Relaxed structures: P42/mnm MgF2(110) on R-3m RbLaO2(0001)

5 cells of MgF2(110) on 8 of RbLaO2(0001), with [1-10] along [1-100]; the film is strained by −0.6% and −1.6% in the plane and +0.7% along its normal. The learned potential PET-MAD placed the film on the substrate, for up to three pairs of terminations. DFT then relaxed up to 6 Å on each side of the interface, with the rest of the substrate held and the rest of the film rigid, and the same atoms of each slab alone.

The interface (120 F, 24 La, 60 Mg, 48 O and 24 Rb atoms), relaxed in r2SCAN+rVV10:
276
Lattice="-5.5835 -3.2237 0 7.4447 -12.8946 0 0 0 56" pbc="T T F"
Rb 3.526 -13.009 7.609
Rb 1.665 -9.785 7.609
Rb -0.196 -6.561 7.609
Rb -2.057 -3.338 7.609
O 3.605 -10.812 9.378
O 1.744 -7.588 9.378
O -0.117 -4.365 9.378
O -1.979 -1.141 9.378
O 1.913 -13.938 9.569
O 0.052 -10.715 9.569
O -1.809 -7.491 9.569
O -3.67 -4.267 9.569
La 5.581 -11.818 10.503
La 3.72 -8.594 10.503
La 1.859 -5.37 10.503
La -0.002 -2.147 10.503
La 3.703 -15.052 10.736
La 1.842 -11.828 10.736
La -0.02 -8.604 10.736
La -1.881 -5.38 10.736
O 5.517 -9.71 11.796
O 3.656 -6.487 11.796
O 1.795 -3.263 11.796
O -0.067 -0.039 11.796
O 3.762 -12.87 11.878
O 1.901 -9.647 11.878
O 0.04 -6.423 11.878
O -1.822 -3.199 11.878
Rb 1.861 -13.969 13.849
Rb 0 -10.745 13.849
Rb 3.722 -10.745 13.849
Rb -1.861 -7.522 13.849
Rb 1.861 -7.522 13.849
Rb -3.722 -4.298 13.849
Rb 0 -4.298 13.849
Rb -1.861 -1.075 13.849
O 1.861 -11.82 15.903
O 5.583 -11.82 15.903
O 0 -8.596 15.903
O 3.722 -8.596 15.903
O -1.861 -5.373 15.903
O 1.861 -5.373 15.903
O -3.722 -2.149 15.903
O 0 -2.149 15.903
La 3.722 -12.895 17.094
La 1.861 -9.671 17.094
La 5.584 -9.671 17.094
La 0 -6.447 17.094
La 3.722 -6.447 17.094
La -1.861 -3.224 17.094
La 1.861 -3.224 17.094
La 0 0 17.094
O 1.861 -13.969 18.286
O 0 -10.745 18.286
O 3.722 -10.745 18.286
O -1.861 -7.522 18.286
O 1.861 -7.522 18.286
O -3.722 -4.298 18.286
O 0 -4.298 18.286
O -1.861 -1.075 18.286
Rb 1.861 -11.82 20.339
Rb 5.583 -11.82 20.339
Rb 0 -8.596 20.339
Rb 3.722 -8.596 20.339
Rb -1.861 -5.373 20.339
Rb 1.861 -5.373 20.339
Rb -3.722 -2.149 20.339
Rb 0 -2.149 20.339
O 3.667 -12.928 22.341
O 1.806 -9.706 22.341
O -0.056 -6.48 22.34
O -1.918 -3.254 22.34
O 0.052 -12.867 22.427
O -1.806 -9.641 22.424
O -3.669 -6.415 22.424
O -5.533 -3.194 22.427
La 5.582 -13.968 23.469
La 3.724 -10.749 23.469
La 1.863 -7.524 23.465
La -0.001 -4.296 23.465
La 1.839 -13.983 23.706
La -0.021 -10.76 23.7
La -1.883 -7.535 23.696
La -3.745 -4.31 23.701
O 3.645 -8.642 24.649
O 1.786 -5.417 24.642
O 5.502 -11.868 24.661
O -0.079 -2.195 24.652
O 3.818 -14.984 24.834
O 1.963 -11.769 24.833
O 0.103 -8.542 24.831
O -1.764 -5.309 24.83
Rb 0.134 -6.367 26.54
Rb 3.865 -12.818 26.585
Rb 2.013 -9.611 26.557
Rb -1.732 -3.123 26.564
F 4.555 -14.218 29.325
F 3.063 -11.633 29.33
F 1.571 -9.053 29.364
F 0.087 -6.48 29.381
F -1.401 -3.907 29.357
Mg 3.806 -12.928 30.51
Mg 2.319 -10.353 30.526
Mg 0.828 -7.772 30.549
Mg -0.663 -5.189 30.546
Mg -2.152 -2.609 30.521
F 2.082 -13.923 30.562
F 5.532 -11.932 30.554
F 0.593 -11.346 30.571
F 4.043 -9.353 30.564
F -0.898 -8.766 30.581
F 2.554 -6.774 30.578
F -2.387 -6.187 30.582
F 1.064 -4.194 30.575
F -3.875 -3.607 30.569
F -0.425 -1.615 30.56
Mg 1.758 -15.829 30.754
Mg 0.27 -13.251 30.755
Mg -1.218 -10.672 30.761
Mg -2.709 -8.092 30.764
Mg -4.198 -5.512 30.76
F 4.547 -14.215 31.924
F 3.062 -11.644 31.926
F 1.574 -9.066 31.943
F -1.412 -3.897 31.939
F 0.081 -6.481 31.951
F 1.753 -15.832 32.678
F 0.265 -13.255 32.679
F -1.223 -10.676 32.683
F -2.713 -8.096 32.685
F -4.203 -5.515 32.682
Mg 4.545 -14.22 33.91
F 2.691 -13.572 33.944
Mg 3.057 -11.642 33.911
F 1.204 -10.995 33.948
Mg 1.568 -9.064 33.919
Mg 0.078 -6.484 33.924
Mg -1.411 -3.903 33.918
F -3.266 -3.254 33.946
Mg 1.009 -14.543 33.989
F 4.911 -12.291 33.952
Mg -0.479 -11.965 33.99
F 3.423 -9.713 33.954
Mg -1.968 -9.386 33.991
F -0.286 -8.415 33.951
F 1.933 -7.134 33.957
Mg -3.458 -6.806 33.991
F -1.777 -5.833 33.95
F 0.443 -4.552 33.957
Mg -4.947 -4.226 33.99
F -1.046 -1.973 33.954
F 1.755 -15.832 35.261
F 0.266 -13.253 35.261
F -1.223 -10.674 35.261
F -2.712 -8.095 35.261
F -4.201 -5.516 35.261
F 4.543 -14.221 35.937
F 3.054 -11.643 35.937
F 1.565 -9.064 35.937
F 0.076 -6.485 35.937
F -1.413 -3.906 35.937
Mg 1.752 -15.832 37.231
F 2.114 -13.902 37.231
Mg 0.264 -13.254 37.231
Mg 3.8 -12.931 37.231
F 5.486 -11.961 37.231
F 0.625 -11.323 37.231
Mg -1.225 -10.675 37.231
Mg 2.311 -10.352 37.231
F 3.997 -9.382 37.231
F -0.864 -8.744 37.231
Mg -2.714 -8.096 37.231
Mg 0.822 -7.773 37.231
F 2.508 -6.803 37.231
F -2.353 -6.165 37.231
Mg -4.203 -5.517 37.231
Mg -0.667 -5.194 37.231
F 1.019 -4.224 37.231
F -3.842 -3.586 37.231
Mg -2.156 -2.616 37.231
F -0.47 -1.645 37.231
F 4.547 -14.22 38.526
F 3.058 -11.641 38.526
F 1.569 -9.062 38.526
F 0.08 -6.483 38.526
F -1.409 -3.904 38.526
F 1.751 -15.833 39.201
F 0.262 -13.254 39.201
F -1.227 -10.675 39.201
F -2.716 -8.097 39.201
F -4.205 -5.518 39.201
Mg 1.008 -14.543 40.495
Mg 4.544 -14.221 40.496
F 2.694 -13.573 40.495
F 4.906 -12.29 40.496
Mg -0.48 -11.964 40.495
Mg 3.055 -11.642 40.496
F 1.206 -10.994 40.495
F 3.417 -9.711 40.496
Mg -1.97 -9.385 40.495
Mg 1.566 -9.063 40.496
F -0.283 -8.415 40.495
F 1.928 -7.132 40.496
Mg -3.458 -6.806 40.495
Mg 0.077 -6.484 40.496
F -1.772 -5.836 40.495
F 0.439 -4.553 40.496
Mg -4.947 -4.227 40.495
Mg -1.412 -3.905 40.496
F -3.261 -3.257 40.495
F -1.05 -1.974 40.496
F 1.755 -15.832 41.79
F 0.266 -13.253 41.79
F -1.223 -10.674 41.79
F -2.712 -8.095 41.79
F -4.201 -5.516 41.79
F 4.543 -14.221 42.466
F 3.054 -11.643 42.466
F 1.565 -9.064 42.466
F 0.076 -6.485 42.466
F -1.413 -3.906 42.466
Mg 3.8 -12.931 43.727
Mg 2.311 -10.352 43.727
Mg 0.822 -7.773 43.727
Mg -0.667 -5.194 43.727
Mg -2.155 -2.615 43.727
Mg 1.753 -15.832 43.812
F 2.12 -13.902 43.778
Mg 0.264 -13.253 43.812
F 5.481 -11.961 43.775
F 0.631 -11.323 43.778
Mg -1.225 -10.674 43.812
F 3.992 -9.382 43.775
F -0.858 -8.744 43.778
Mg -2.714 -8.096 43.812
F 2.503 -6.803 43.775
F -2.347 -6.165 43.778
Mg -4.203 -5.517 43.812
F 1.014 -4.224 43.775
F -3.836 -3.586 43.778
F -0.475 -1.645 43.775
F 4.545 -14.221 45.034
F 3.056 -11.642 45.034
F 1.567 -9.063 45.034
F 0.078 -6.484 45.034
F -1.411 -3.905 45.034
F 1.749 -15.833 45.791
F 0.26 -13.254 45.791
F -1.229 -10.675 45.791
F -2.718 -8.096 45.791
F -4.207 -5.517 45.791
Mg 4.542 -14.223 46.94
Mg 3.053 -11.644 46.94
Mg 1.564 -9.065 46.94
Mg 0.075 -6.486 46.94
Mg -1.414 -3.907 46.94
Mg 1.006 -14.542 47.206
F 2.738 -13.546 47.159
F 4.859 -12.32 47.165
Mg -0.483 -11.963 47.206
F 1.25 -10.967 47.159
F 3.37 -9.742 47.165
Mg -1.972 -9.384 47.206
F -0.239 -8.388 47.159
F 1.882 -7.163 47.165
Mg -3.461 -6.805 47.206
F -1.728 -5.809 47.159
F 0.392 -4.584 47.165
Mg -4.95 -4.226 47.206
F -3.217 -3.23 47.159
F -1.096 -2.005 47.165
F 1.752 -15.83 48.373
F 0.263 -13.251 48.373
F -1.226 -10.672 48.373
F -2.715 -8.093 48.373
F -4.204 -5.515 48.373

The strained slab of P42/mnm MgF2(110) alone (120 F and 60 Mg atoms), relaxed in r2SCAN+rVV10:
180
Lattice="-5.5835 -3.2237 0 7.4447 -12.8946 0 0 0 33.6" pbc="T T F"
F 4.539 -14.224 7.289
F 3.05 -11.645 7.289
F 1.56 -9.066 7.289
F 0.071 -6.487 7.289
F -1.418 -3.909 7.288
Mg 3.799 -12.932 8.44
Mg 2.31 -10.353 8.44
Mg 0.82 -7.774 8.44
Mg -0.668 -5.195 8.44
Mg -2.157 -2.616 8.44
F 2.068 -13.931 8.517
F 5.53 -11.933 8.504
F 0.579 -11.352 8.517
F 4.041 -9.354 8.504
F -0.909 -8.773 8.517
F 2.552 -6.775 8.503
F -2.398 -6.194 8.518
F 1.063 -4.196 8.502
F -3.887 -3.615 8.518
F -0.426 -1.617 8.503
Mg 1.751 -15.833 8.714
Mg 0.262 -13.255 8.714
Mg -1.227 -10.676 8.714
Mg -2.716 -8.097 8.714
Mg -4.205 -5.518 8.714
F 4.549 -14.218 9.871
F 3.058 -11.64 9.871
F 1.567 -9.062 9.871
F 0.081 -6.482 9.871
F -1.409 -3.903 9.871
F 1.746 -15.837 10.627
F 0.258 -13.257 10.627
F -1.23 -10.678 10.627
F -2.72 -8.1 10.627
F -4.209 -5.521 10.627
Mg 4.542 -14.222 11.848
Mg 3.053 -11.643 11.848
Mg 1.564 -9.065 11.848
Mg 0.075 -6.486 11.848
Mg -1.414 -3.907 11.848
Mg 1.005 -14.545 11.934
F 2.686 -13.574 11.887
F 4.907 -12.292 11.895
Mg -0.484 -11.966 11.934
F 1.197 -10.995 11.887
F 3.418 -9.713 11.895
Mg -1.973 -9.387 11.934
F -0.292 -8.416 11.887
F 1.929 -7.134 11.895
Mg -3.462 -6.808 11.934
F -1.781 -5.837 11.886
F 0.441 -4.555 11.895
Mg -4.951 -4.229 11.934
F -3.269 -3.259 11.887
F -1.049 -1.976 11.894
F 1.751 -15.834 13.199
F 0.263 -13.255 13.199
F -1.226 -10.676 13.199
F -2.715 -8.097 13.199
F -4.204 -5.518 13.199
F 4.539 -14.223 13.874
F 3.05 -11.644 13.874
F 1.561 -9.066 13.874
F 0.072 -6.487 13.874
F -1.417 -3.908 13.874
Mg 1.749 -15.834 15.169
F 2.11 -13.904 15.169
Mg 0.26 -13.255 15.169
Mg 3.796 -12.933 15.169
F 5.482 -11.963 15.169
F 0.621 -11.325 15.169
Mg -1.229 -10.677 15.169
Mg 2.308 -10.354 15.169
F 3.994 -9.384 15.169
F -0.868 -8.746 15.169
Mg -2.718 -8.098 15.169
Mg 0.819 -7.775 15.169
F 2.505 -6.805 15.169
F -2.357 -6.167 15.169
Mg -4.207 -5.519 15.169
Mg -0.67 -5.196 15.169
F 1.016 -4.226 15.169
F -3.845 -3.588 15.169
Mg -2.159 -2.617 15.169
F -0.473 -1.647 15.169
F 4.543 -14.222 16.463
F 3.054 -11.643 16.463
F 1.565 -9.064 16.463
F 0.076 -6.485 16.463
F -1.413 -3.906 16.463
F 1.747 -15.835 17.139
F 0.258 -13.256 17.139
F -1.231 -10.677 17.139
F -2.72 -8.098 17.139
F -4.209 -5.519 17.139
Mg 1.005 -14.545 18.433
Mg 4.54 -14.223 18.433
F 2.691 -13.575 18.433
F 4.902 -12.292 18.433
Mg -0.484 -11.966 18.433
Mg 3.052 -11.644 18.433
F 1.202 -10.996 18.433
F 3.413 -9.713 18.433
Mg -1.973 -9.387 18.433
Mg 1.563 -9.065 18.433
F -0.287 -8.417 18.433
F 1.924 -7.134 18.433
Mg -3.462 -6.808 18.433
Mg 0.074 -6.486 18.433
F -1.776 -5.838 18.433
F 0.435 -4.555 18.433
Mg -4.951 -4.229 18.433
Mg -1.415 -3.907 18.433
F -3.265 -3.259 18.433
F -1.054 -1.976 18.433
F 1.751 -15.834 19.728
F 0.263 -13.255 19.728
F -1.226 -10.676 19.728
F -2.715 -8.097 19.728
F -4.204 -5.518 19.728
F 4.539 -14.223 20.404
F 3.05 -11.644 20.404
F 1.561 -9.066 20.404
F 0.072 -6.487 20.404
F -1.417 -3.908 20.404
F 2.116 -13.904 21.715
Mg 3.797 -12.933 21.664
F 5.478 -11.963 21.712
F 0.627 -11.325 21.715
Mg 2.308 -10.354 21.664
F 3.989 -9.384 21.712
F -0.862 -8.746 21.715
Mg 0.819 -7.775 21.664
F 2.5 -6.805 21.712
F -2.351 -6.167 21.715
Mg -0.67 -5.196 21.664
F 1.011 -4.226 21.712
F -3.84 -3.588 21.715
Mg -2.159 -2.617 21.664
F -0.478 -1.647 21.712
Mg 1.749 -15.834 21.75
Mg 0.26 -13.255 21.75
Mg -1.229 -10.676 21.75
Mg -2.718 -8.097 21.75
Mg -4.207 -5.519 21.75
F 4.541 -14.223 22.971
F 3.053 -11.644 22.971
F 1.563 -9.065 22.971
F 0.075 -6.486 22.971
F -1.414 -3.907 22.971
F 1.745 -15.835 23.729
F 0.256 -13.256 23.729
F -1.233 -10.677 23.729
F -2.722 -8.098 23.729
F -4.21 -5.519 23.729
Mg 4.538 -14.225 24.878
Mg 3.049 -11.646 24.878
Mg 1.56 -9.067 24.878
Mg 0.071 -6.488 24.878
Mg -1.418 -3.909 24.878
Mg 1.002 -14.544 25.144
F 2.735 -13.548 25.097
F 4.856 -12.322 25.103
Mg -0.487 -11.965 25.144
F 1.246 -10.969 25.097
F 3.367 -9.743 25.103
Mg -1.976 -9.386 25.144
F -0.243 -8.39 25.097
F 1.878 -7.165 25.103
Mg -3.465 -6.807 25.144
F -1.732 -5.811 25.097
F 0.389 -4.586 25.103
Mg -4.954 -4.228 25.144
F -3.221 -3.232 25.097
F -1.1 -2.007 25.103
F 1.748 -15.832 26.311
F 0.259 -13.253 26.311
F -1.23 -10.674 26.311
F -2.719 -8.095 26.311
F -4.208 -5.516 26.311
